Relaxed structures: Pm-3m RuAl(100) on P63/mmc InGaO3(0001)

11 cells of RuAl(100) on 10 of InGaO3(0001), with [012] along [11-20]; the film is strained by +2.5% and −4.5% in the plane and +1.4% along its normal. The learned potential PET-MAD placed the film on the substrate, for up to three pairs of terminations. DFT then relaxed up to 6 Å on each side of the interface, with the rest of the substrate held and the rest of the film rigid, and the same atoms of each slab alone.

The interface (44 Al, 30 Ga, 30 In, 90 O and 44 Ru atoms), relaxed in r2SCAN+rVV10:
238
Lattice="-6.643 0 0 1.6608 -14.3826 0 0 0 44.8" pbc="T T F"
O -3.718 -11.739 7.067
O -5.379 -8.862 7.067
O -0.396 -5.986 7.067
O -2.057 -3.109 7.067
O -3.718 -0.233 7.067
Ga -2.949 -13.212 7.768
Ga -4.61 -10.335 7.768
Ga 0.373 -7.459 7.768
Ga -1.288 -4.582 7.768
Ga -2.949 -1.706 7.768
O -3.278 -13.398 9.549
O -4.939 -10.522 9.549
O 0.043 -7.645 9.549
O -1.617 -4.769 9.549
O -3.278 -1.892 9.549
O -0.042 -13.447 9.632
O -1.703 -10.571 9.632
O -3.364 -7.694 9.632
O -5.024 -4.818 9.632
O -0.042 -1.941 9.632
In -0.042 -11.53 10.587
In -1.703 -8.653 10.587
In -3.364 -5.777 10.587
In -5.025 -2.9 10.587
In -0.043 -0.024 10.587
In -1.63 -14.364 10.743
In -3.291 -11.488 10.743
In -4.952 -8.611 10.743
In 0.03 -5.734 10.743
In -1.631 -2.858 10.743
O -4.972 -12.458 11.674
O 0.01 -9.581 11.674
O -1.651 -6.705 11.674
O -3.312 -3.828 11.674
O -4.972 -0.952 11.674
O -1.672 -12.469 11.751
O -3.333 -9.593 11.751
O -4.993 -6.716 11.751
O -0.011 -3.84 11.751
O -1.672 -0.963 11.751
Ga -4.982 -12.465 13.668
Ga -1.661 -12.465 13.668
O -3.322 -11.506 13.668
O 0 -11.506 13.668
Ga -3.322 -9.588 13.668
Ga 0 -9.588 13.668
O -4.982 -8.63 13.668
O -1.661 -8.63 13.668
Ga -4.982 -6.712 13.668
Ga -1.661 -6.712 13.668
O -3.322 -5.753 13.668
O 0 -5.753 13.668
Ga -3.321 -3.835 13.668
Ga 0 -3.835 13.668
O -4.982 -2.876 13.668
O -1.661 -2.876 13.668
Ga -4.982 -0.959 13.668
Ga -1.661 -0.959 13.668
O -3.322 0 13.668
O 0 0 13.668
O -4.982 -12.465 15.623
O -1.661 -12.465 15.623
O -3.322 -9.588 15.623
O 0 -9.588 15.623
O -4.982 -6.712 15.623
O -1.661 -6.712 15.623
O -3.321 -3.835 15.623
O 0 -3.835 15.623
O -4.982 -0.959 15.623
O -1.661 -0.959 15.623
In -3.322 -11.506 16.675
In 0 -11.506 16.675
In -4.982 -8.63 16.675
In -1.661 -8.63 16.675
In -3.322 -5.753 16.675
In 0 -5.753 16.675
In -4.982 -2.876 16.675
In -1.661 -2.876 16.675
In -3.322 0 16.675
In 0 0 16.675
O -3.321 -13.424 17.726
O 0 -13.424 17.726
O -4.982 -10.547 17.726
O -1.661 -10.547 17.726
O -3.321 -7.671 17.726
O 0 -7.671 17.726
O -4.982 -4.794 17.726
O -1.661 -4.794 17.726
O -3.322 -1.918 17.726
O 0 -1.918 17.726
Ga -3.321 -13.424 19.681
Ga 0 -13.424 19.681
O -3.322 -11.506 19.681
O 0 -11.506 19.681
Ga -4.982 -10.547 19.681
Ga -1.661 -10.547 19.681
O -4.982 -8.63 19.681
O -1.661 -8.63 19.681
Ga -3.321 -7.671 19.681
Ga 0 -7.671 19.681
O -3.322 -5.753 19.681
O 0 -5.753 19.681
Ga -4.982 -4.794 19.681
Ga -1.661 -4.794 19.681
O -4.982 -2.876 19.681
O -1.661 -2.876 19.681
Ga -3.322 -1.918 19.681
Ga 0 -1.918 19.681
O -3.322 0 19.681
O 0 0 19.681
O -0.008 -13.411 21.612
O -1.669 -10.564 21.567
O -4.994 -10.508 21.62
O -3.317 -7.637 21.619
O -4.937 -4.792 21.635
O -3.366 -1.937 21.648
O 0.05 -1.877 21.609
O -3.316 -13.419 21.692
O -0.01 -7.712 21.678
O -1.682 -4.838 21.676
In 0.018 -11.499 22.45
In -3.337 -11.465 22.648
In -1.702 -8.633 22.61
In -4.992 -2.921 22.683
In -1.603 -2.857 22.665
In -3.309 -0.004 22.71
In -0.051 -0.013 22.692
In -4.968 -8.586 22.8
In -3.343 -5.776 22.758
In 0.027 -5.726 22.785
O -3.31 -9.6 23.636
O -1.704 -0.928 23.649
O -5 -6.706 23.727
O 0.017 -3.792 23.709
O -4.981 -12.445 23.815
O -1.624 -12.287 23.787
O -0.189 -9.778 23.829
O -5.004 -0.917 23.793
O -1.651 -6.788 23.886
O -3.221 -3.797 23.852
Ga -1.154 -10.906 24.966
Ga -2.837 -3.51 25.645
Ga -5.261 -1.058 25.586
Ga -4.843 -12.399 25.69
Ga -1.637 -7.13 25.725
O -2.492 -10.256 26.021
O -0.455 -1.264 25.996
O -3.457 -6.577 26.131
O -4.515 -2.706 26.109
O 0.059 -11.674 26.157
Ru -4.803 -14.261 27.416
Ru -3.242 -11.474 27.415
Ru -1.691 -9.126 27.44
Ru -1.311 -2.304 27.371
Ru -0.791 -13.127 27.495
Ru 0.851 -10.132 27.522
Ru -4.318 -7.669 27.484
Ru -0.094 -6.171 27.501
Ru -2.797 -5.197 27.458
Ru -5.419 -3.98 27.47
Ru -3.602 -1.002 27.504
Al 1.357 -12.244 28.934
Al -2.806 -13.517 28.958
Al -1.2 -10.987 29.028
Al -3.74 -9.623 28.994
Al 0.281 -8.246 28.993
Al -2.197 -7.098 28.968
Al -0.814 -4.334 28.951
Al -3.336 -3.172 28.965
Al -5.85 -1.819 28.958
Al -4.75 -5.749 29.071
Al -1.692 -0.493 29.09
Ru -0.675 -12.917 30.434
Ru 0.846 -10.289 30.427
Ru -5.354 -3.759 30.427
Ru -3.834 -1.148 30.404
Ru -4.719 -14.204 30.472
Ru -3.252 -11.598 30.468
Ru -1.705 -8.99 30.468
Ru -4.271 -7.696 30.469
Ru -0.212 -6.331 30.466
Ru -2.752 -5.088 30.463
Ru -1.276 -2.462 30.473
Al -2.692 -13.568 31.96
Al 1.362 -12.252 31.963
Al -1.187 -10.955 31.967
Al -3.762 -9.644 31.977
Al 0.325 -8.326 31.957
Al -2.239 -7.035 31.977
Al -4.81 -5.717 31.967
Al -0.731 -4.403 31.984
Al -3.317 -3.105 31.952
Al -5.864 -1.798 31.956
Al -1.797 -0.489 31.967
Ru -4.738 -14.218 33.452
Ru -0.662 -12.911 33.452
Ru -3.228 -11.603 33.452
Ru 0.848 -10.296 33.452
Ru -1.718 -8.988 33.452
Ru -4.285 -7.681 33.452
Ru -0.209 -6.373 33.452
Ru -2.775 -5.066 33.452
Ru -5.342 -3.758 33.452
Ru -1.266 -2.451 33.452
Ru -3.832 -1.143 33.452
Al -2.699 -13.565 34.922
Al 1.378 -12.257 34.922
Al -1.189 -10.949 34.922
Al -3.756 -9.642 34.922
Al 0.321 -8.334 34.922
Al -2.246 -7.027 34.922
Al -4.813 -5.719 34.922
Al -0.736 -4.412 34.922
Al -3.303 -3.104 34.922
Al -5.869 -1.797 34.922
Al -1.793 -0.489 34.922
Ru -4.738 -14.219 36.478
Ru -0.661 -12.911 36.478
Ru -3.228 -11.604 36.478
Ru 0.848 -10.296 36.478
Ru -1.718 -8.989 36.478
Ru -4.285 -7.681 36.478
Ru -0.208 -6.374 36.478
Ru -2.775 -5.066 36.478
Ru -5.342 -3.759 36.478
Ru -1.265 -2.451 36.478
Ru -3.832 -1.144 36.478
Al -2.699 -13.562 37.777
Al 1.378 -12.254 37.777
Al -1.189 -10.947 37.777
Al -3.756 -9.639 37.777
Al 0.321 -8.332 37.777
Al -2.246 -7.024 37.777
Al -4.812 -5.717 37.777
Al -0.736 -4.409 37.777
Al -3.303 -3.102 37.777
Al -5.869 -1.794 37.777
Al -1.793 -0.487 37.777

The strained slab of Pm-3m RuAl(100) alone (44 Al and 44 Ru atoms), relaxed in r2SCAN+rVV10:
88
Lattice="-6.643 0 0 1.6608 -14.3826 0 0 0 24" pbc="T T F"
Ru -4.412 -14.279 6.867
Ru -0.665 -12.751 6.869
Ru -3.268 -11.659 6.928
Ru 0.797 -10.56 6.864
Ru -2.047 -8.978 6.871
Ru 0.156 -6.425 6.881
Ru -2.824 -4.997 6.881
Ru -5.365 -3.935 6.876
Ru -1.641 -2.494 6.885
Ru -4.267 -7.669 6.959
Ru -3.835 -1.19 6.963
Al 0.215 -8.494 8.271
Al -2.157 -6.964 8.299
Al -0.761 -4.458 8.31
Al -5.981 -1.936 8.276
Al -1.704 -0.412 8.277
Al -2.604 -13.533 8.394
Al 1.4 -12.357 8.387
Al -1.261 -10.933 8.375
Al -3.878 -9.746 8.374
Al -3.438 -3.206 8.439
Al -4.718 -5.696 8.457
Ru -4.694 -14.302 9.798
Ru -0.647 -12.931 9.837
Ru 0.803 -10.354 9.83
Ru -1.786 -8.988 9.798
Ru -4.3 -7.735 9.783
Ru -0.17 -6.436 9.781
Ru -1.331 -2.47 9.776
Ru -3.841 -1.17 9.781
Ru -3.247 -11.639 9.86
Ru -2.745 -5.107 9.863
Ru -5.407 -3.788 9.859
Al -2.698 -13.607 11.345
Al 1.37 -12.314 11.336
Al -1.213 -10.971 11.335
Al -3.788 -9.676 11.346
Al 0.296 -8.38 11.329
Al -2.252 -7.066 11.347
Al -4.816 -5.764 11.339
Al -0.752 -4.451 11.333
Al -3.331 -3.136 11.339
Al -5.894 -1.837 11.35
Al -1.798 -0.524 11.328
Ru -4.752 -14.257 12.817
Ru -0.676 -12.95 12.817
Ru -3.243 -11.642 12.817
Ru 0.834 -10.335 12.817
Ru -1.733 -9.027 12.817
Ru -4.3 -7.72 12.817
Ru -0.223 -6.412 12.817
Ru -2.79 -5.105 12.817
Ru -5.356 -3.797 12.817
Ru -1.28 -2.49 12.817
Ru -3.846 -1.182 12.817
Al -2.713 -13.604 14.288
Al 1.363 -12.296 14.288
Al -1.203 -10.989 14.288
Al -3.77 -9.681 14.288
Al 0.306 -8.373 14.288
Al -2.26 -7.066 14.288
Al -4.827 -5.758 14.288
Al -0.751 -4.451 14.288
Al -3.317 -3.143 14.288
Al -5.884 -1.836 14.288
Al -1.807 -0.528 14.288
Ru -4.752 -14.258 15.844
Ru -0.676 -12.95 15.844
Ru -3.242 -11.643 15.844
Ru 0.834 -10.335 15.844
Ru -1.733 -9.028 15.844
Ru -4.299 -7.72 15.844
Ru -0.223 -6.413 15.844
Ru -2.789 -5.105 15.844
Ru -5.356 -3.798 15.844
Ru -1.28 -2.49 15.844
Ru -3.846 -1.183 15.844
Al -2.713 -13.601 17.143
Al 1.363 -12.293 17.143
Al -1.203 -10.986 17.143
Al -3.77 -9.678 17.143
Al 0.306 -8.371 17.143
Al -2.26 -7.063 17.143
Al -4.827 -5.756 17.143
Al -0.75 -4.448 17.143
Al -3.317 -3.141 17.143
Al -5.884 -1.833 17.143
Al -1.807 -0.526 17.143

The interface (44 Al, 30 Ga, 30 In, 90 O and 44 Ru atoms), relaxed in r2SCAN+rVV10:
238
Lattice="-6.643 0 0 1.6608 -14.3826 0 0 0 44.8" pbc="T T F"
O -3.718 -11.739 6.837
O -5.379 -8.862 6.837
O -0.396 -5.986 6.837
O -2.057 -3.109 6.837
O -3.718 -0.233 6.837
Ga -2.949 -13.212 7.538
Ga -4.61 -10.335 7.538
Ga 0.373 -7.459 7.538
Ga -1.288 -4.582 7.538
Ga -2.949 -1.706 7.538
O -3.278 -13.398 9.319
O -4.939 -10.522 9.319
O 0.043 -7.645 9.319
O -1.617 -4.769 9.319
O -3.278 -1.892 9.319
O -0.042 -13.447 9.402
O -1.703 -10.571 9.402
O -3.364 -7.694 9.402
O -5.024 -4.818 9.402
O -0.042 -1.941 9.402
In -0.042 -11.53 10.357
In -1.703 -8.653 10.357
In -3.364 -5.777 10.357
In -5.025 -2.9 10.357
In -0.043 -0.024 10.357
In -1.63 -14.364 10.514
In -3.291 -11.488 10.514
In -4.952 -8.611 10.514
In 0.03 -5.734 10.514
In -1.631 -2.858 10.514
O -4.972 -12.458 11.444
O 0.01 -9.581 11.444
O -1.651 -6.705 11.444
O -3.312 -3.828 11.444
O -4.972 -0.952 11.444
O -1.672 -12.469 11.521
O -3.333 -9.593 11.521
O -4.993 -6.716 11.521
O -0.011 -3.84 11.521
O -1.672 -0.963 11.521
Ga -4.982 -12.465 13.438
Ga -1.661 -12.465 13.438
O -3.322 -11.506 13.438
O 0 -11.506 13.438
Ga -3.322 -9.588 13.438
Ga 0 -9.588 13.438
O -4.982 -8.63 13.438
O -1.661 -8.63 13.438
Ga -4.982 -6.712 13.438
Ga -1.661 -6.712 13.438
O -3.322 -5.753 13.438
O 0 -5.753 13.438
Ga -3.321 -3.835 13.438
Ga 0 -3.835 13.438
O -4.982 -2.876 13.438
O -1.661 -2.876 13.438
Ga -4.982 -0.959 13.438
Ga -1.661 -0.959 13.438
O -3.322 0 13.438
O 0 0 13.438
O -4.982 -12.465 15.393
O -1.661 -12.465 15.393
O -3.322 -9.588 15.393
O 0 -9.588 15.393
O -4.982 -6.712 15.393
O -1.661 -6.712 15.393
O -3.321 -3.835 15.393
O 0 -3.835 15.393
O -4.982 -0.959 15.393
O -1.661 -0.959 15.393
In -3.322 -11.506 16.445
In 0 -11.506 16.445
In -4.982 -8.63 16.445
In -1.661 -8.63 16.445
In -3.322 -5.753 16.445
In 0 -5.753 16.445
In -4.982 -2.876 16.445
In -1.661 -2.876 16.445
In -3.322 0 16.445
In 0 0 16.445
O -3.321 -13.424 17.496
O 0 -13.424 17.496
O -4.982 -10.547 17.496
O -1.661 -10.547 17.496
O -3.321 -7.671 17.496
O 0 -7.671 17.496
O -4.982 -4.794 17.496
O -1.661 -4.794 17.496
O -3.322 -1.918 17.496
O 0 -1.918 17.496
Ga -3.321 -13.424 19.451
Ga 0 -13.424 19.451
O -3.322 -11.506 19.451
O 0 -11.506 19.451
Ga -4.982 -10.547 19.451
Ga -1.661 -10.547 19.451
O -4.982 -8.63 19.451
O -1.661 -8.63 19.451
Ga -3.321 -7.671 19.451
Ga 0 -7.671 19.451
O -3.322 -5.753 19.451
O 0 -5.753 19.451
Ga -4.982 -4.794 19.451
Ga -1.661 -4.794 19.451
O -4.982 -2.876 19.451
O -1.661 -2.876 19.451
Ga -3.322 -1.918 19.451
Ga 0 -1.918 19.451
O -3.322 0 19.451
O 0 0 19.451
O -0.018 -1.945 21.341
O -3.352 -13.488 21.415
O -0.013 -13.366 21.396
O -1.684 -10.521 21.417
O -3.311 -7.661 21.36
O 0.003 -7.637 21.405
O -5.013 -4.804 21.396
O -3.321 -1.902 21.388
O -4.946 -10.526 21.495
O -1.604 -4.802 21.486
In -4.965 -2.881 22.24
In -1.636 -8.61 22.324
In -3.311 -11.569 22.413
In -3.341 -5.76 22.419
In -0.07 -0.033 22.385
In -0.059 -11.517 22.543
In -4.967 -8.564 22.479
In -1.664 -2.84 22.467
In -1.679 -14.376 22.59
In 0.013 -5.732 22.624
O -1.677 -0.961 23.421
O -4.99 -12.47 23.544
O -1.74 -12.434 23.479
O -4.972 -6.674 23.474
O -3.312 -3.879 23.534
O -5.122 -1.094 23.523
O 0.012 -9.548 23.566
O -1.716 -6.778 23.582
O 0.076 -3.569 23.642
O -3.258 -9.117 23.755
Ga -6.011 -2.155 24.839
Ga -2.742 -7.708 24.915
Ga -4.907 -12.551 25.387
Ga 0.322 -9.465 25.43
Ga -3.086 -4.011 25.393
O 0.224 -11.387 25.806
O -3.398 -6.263 25.835
O -4.678 -2.935 25.875
O -0.358 -1.093 25.865
O -1.566 -8.684 26.107
Al -3.963 -12.873 27.643
Al 0.088 -11.551 27.599
Al -2.405 -10.054 27.623
Al -5.07 -8.919 27.605
Al -3.563 -6.311 27.602
Al -1.987 -3.733 27.638
Al -4.601 -2.471 27.615
Al -0.531 -1.083 27.581
Al -1.026 -7.732 27.669
Al -1.437 -14.161 27.805
Al 0.523 -5.005 27.826
Ru 0.616 -13.503 29.045
Ru -1.964 -12.122 28.991
Ru -4.494 -10.866 29.035
Ru -5.605 -7 29.048
Ru -2.562 -1.768 29.049
Ru -5.132 -0.463 29.043
Ru -0.423 -9.614 29.133
Ru -3.062 -8.256 29.108
Ru -1.517 -5.713 29.062
Ru -4.059 -4.381 29.102
Ru -0.001 -3.03 29.075
Al -1.438 -14.144 30.578
Al -3.986 -12.854 30.57
Al 0.096 -11.574 30.598
Al -2.492 -10.231 30.612
Al -5.055 -8.937 30.626
Al -0.981 -7.638 30.616
Al -3.554 -6.316 30.626
Al 0.522 -5.014 30.612
Al -2.027 -3.714 30.6
Al -4.592 -2.397 30.597
Al -0.528 -1.078 30.589
Ru 0.612 -13.514 32.106
Ru -1.957 -12.203 32.1
Ru -4.528 -10.904 32.109
Ru -0.451 -9.596 32.122
Ru -3.012 -8.281 32.124
Ru -5.584 -6.972 32.116
Ru -1.508 -5.664 32.115
Ru -4.076 -4.353 32.118
Ru 0.005 -3.045 32.111
Ru -2.561 -1.736 32.105
Ru -5.127 -0.43 32.102
Al -1.431 -14.164 33.585
Al -3.997 -12.856 33.585
Al 0.079 -11.549 33.585
Al -2.487 -10.241 33.585
Al -5.054 -8.934 33.585
Al -0.978 -7.626 33.585
Al -3.544 -6.319 33.585
Al 0.532 -5.011 33.585
Al -2.034 -3.704 33.585
Al -4.601 -2.396 33.585
Al -0.525 -1.089 33.585
Ru 0.611 -13.509 35.089
Ru -1.956 -12.201 35.089
Ru -4.522 -10.894 35.089
Ru -0.446 -9.586 35.089
Ru -3.013 -8.279 35.089
Ru -5.579 -6.971 35.089
Ru -1.503 -5.664 35.089
Ru -4.069 -4.356 35.089
Ru 0.007 -3.049 35.089
Ru -2.56 -1.741 35.089
Ru -5.126 -0.434 35.089
Al -1.428 -14.163 36.574
Al -3.994 -12.855 36.574
Al 0.082 -11.548 36.574
Al -2.485 -10.24 36.574
Al -5.051 -8.933 36.574
Al -0.975 -7.625 36.574
Al -3.541 -6.318 36.574
Al 0.535 -5.01 36.574
Al -2.032 -3.703 36.574
Al -4.598 -2.395 36.574
Al -0.522 -1.088 36.574
Ru 0.612 -13.508 37.997
Ru -1.955 -12.2 37.997
Ru -4.522 -10.893 37.997
Ru -0.445 -9.585 37.997
Ru -3.012 -8.278 37.997
Ru -5.579 -6.97 37.997
Ru -1.502 -5.663 37.997
Ru -4.069 -4.355 37.997
Ru 0.008 -3.048 37.997
Ru -2.559 -1.74 37.997
Ru -5.126 -0.433 37.997

The strained slab of Pm-3m RuAl(100) alone (44 Al and 44 Ru atoms), relaxed in r2SCAN+rVV10:
88
Lattice="-6.643 0 0 1.6608 -14.3826 0 0 0 24" pbc="T T F"
Al -1.434 -14.14 6.909
Al -4.001 -12.833 6.909
Al 0.076 -11.525 6.909
Al -2.491 -10.218 6.909
Al -5.058 -8.911 6.909
Al -0.981 -7.603 6.909
Al -3.548 -6.295 6.909
Al 0.529 -4.988 6.909
Al -2.038 -3.68 6.909
Al -4.605 -2.373 6.909
Al -0.528 -1.065 6.909
Ru 0.604 -13.487 8.165
Ru -1.963 -12.179 8.165
Ru -4.529 -10.872 8.165
Ru -0.453 -9.564 8.165
Ru -3.019 -8.257 8.165
Ru -5.586 -6.949 8.165
Ru -1.51 -5.642 8.165
Ru -4.076 -4.334 8.165
Ru 0 -3.027 8.165
Ru -2.567 -1.719 8.165
Ru -5.133 -0.412 8.165
Al -1.434 -14.141 9.733
Al -4.001 -12.833 9.733
Al 0.076 -11.525 9.733
Al -2.491 -10.218 9.733
Al -5.058 -8.911 9.733
Al -0.981 -7.603 9.733
Al -3.548 -6.295 9.733
Al 0.529 -4.988 9.733
Al -2.038 -3.68 9.733
Al -4.605 -2.373 9.733
Al -0.528 -1.065 9.733
Ru 0.604 -13.487 11.223
Ru -1.963 -12.179 11.223
Ru -4.529 -10.872 11.223
Ru -0.453 -9.564 11.223
Ru -3.02 -8.257 11.223
Ru -5.586 -6.949 11.223
Ru -1.51 -5.642 11.223
Ru -4.076 -4.334 11.223
Ru 0 -3.027 11.223
Ru -2.567 -1.719 11.223
Ru -5.133 -0.412 11.223
Al -1.435 -14.141 12.702
Al -4.001 -12.833 12.702
Al 0.075 -11.526 12.702
Al -2.491 -10.218 12.702
Al -5.058 -8.911 12.702
Al -0.982 -7.603 12.702
Al -3.548 -6.296 12.702
Al 0.528 -4.988 12.702
Al -2.039 -3.681 12.702
Al -4.605 -2.373 12.702
Al -0.529 -1.066 12.702
Ru 0.607 -13.486 14.206
Ru -1.96 -12.178 14.206
Ru -4.527 -10.871 14.206
Ru -0.45 -9.563 14.206
Ru -3.017 -8.256 14.206
Ru -5.583 -6.948 14.206
Ru -1.507 -5.641 14.206
Ru -4.074 -4.333 14.206
Ru 0.003 -3.026 14.206
Ru -2.564 -1.718 14.206
Ru -5.13 -0.411 14.206
Al -1.432 -14.139 15.691
Al -3.998 -12.832 15.691
Al 0.078 -11.524 15.691
Al -2.489 -10.217 15.691
Al -5.055 -8.909 15.691
Al -0.979 -7.602 15.691
Al -3.545 -6.294 15.691
Al 0.531 -4.987 15.691
Al -2.036 -3.679 15.691
Al -4.602 -2.372 15.691
Al -0.526 -1.065 15.691
Ru 0.607 -13.485 17.115
Ru -1.959 -12.177 17.115
Ru -4.526 -10.87 17.115
Ru -0.449 -9.562 17.115
Ru -3.016 -8.255 17.115
Ru -5.583 -6.947 17.115
Ru -1.506 -5.64 17.115
Ru -4.073 -4.332 17.115
Ru 0.004 -3.025 17.115
Ru -2.563 -1.717 17.115
Ru -5.13 -0.41 17.115
